Relaxed structures: Ag2B2S3Se

The S and Se atoms of Ag2B2S3Se were arranged in different patterns on the sites that they share. All patterns used one cell of 16 atoms with 8 of these sites, and the atoms and the lattice relaxed.

Ag2B2S3Se (P1), P1 order with 42% unlike pairs, relaxed in HSE06 (VASP):
16
Lattice="-0.0042 -5.4736 0.0006 -5.1476 -2.7407 0.4011 0.2618 2.7382 -9.5394" pbc="T T T"
S 0.203 0.81 -9.519
Ag -1.396 -2.776 -8.814
S -3.23 -4.152 -7.682
B -4.618 -2.798 -7.411
S -1.061 -0.934 -7.078
B -2.696 -0.068 -6.443
S -4.068 -1.411 -6.16
Ag -0.652 -2.679 -5.251
Se -2.394 -4.588 -4.589
Ag -4.195 -2.779 -3.975
S -0.793 -1.425 -2.989
B -2.113 -5.531 -2.733
Se -3.825 -6.491 -2.058
B -0.356 -2.788 -1.692
S -1.684 -4.165 -1.45
Ag -3.541 -2.892 -0.228

Ag2B2S3Se (P1), P1 order with 42% unlike pairs, relaxed in PBEsol (VASP):
16
Lattice="-0.0012 -5.3596 0.0031 -5.1573 -2.681 0.3431 0.1563 2.6853 -9.4659" pbc="T T T"
S 0.097 0.822 -9.441
Ag -1.485 -2.697 -8.782
S -3.28 -4.054 -7.68
B -4.704 -2.74 -7.406
S -1.125 -0.958 -7.031
B -2.754 -0.068 -6.427
S -4.153 -1.373 -6.139
Ag -0.657 -2.596 -5.194
Se -2.431 -4.449 -4.583
Ag -4.296 -2.746 -4.026
S -0.827 -1.391 -2.984
B -2.166 -5.411 -2.729
Se -3.881 -6.402 -2.101
B -0.387 -2.733 -1.674
S -1.749 -4.071 -1.425
Ag -3.564 -2.814 -0.237

Ag2B2S3Se (P1), P1 order with 42% unlike pairs, relaxed in r2SCAN (VASP):
16
Lattice="-0.0022 -5.4689 0.0026 -5.1454 -2.7366 0.4022 0.258 2.7392 -9.5758" pbc="T T T"
S 0.198 0.814 -9.554
Ag -1.393 -2.76 -8.864
S -3.212 -4.139 -7.713
B -4.617 -2.793 -7.439
S -1.06 -0.948 -7.106
B -2.692 -0.067 -6.47
S -4.078 -1.4 -6.181
Ag -0.632 -2.647 -5.251
Se -2.379 -4.573 -4.606
Ag -4.208 -2.783 -4.017
S -0.784 -1.42 -2.994
B -2.117 -5.529 -2.737
Se -3.83 -6.509 -2.071
B -0.36 -2.792 -1.695
S -1.706 -4.159 -1.449
Ag -3.546 -2.881 -0.207
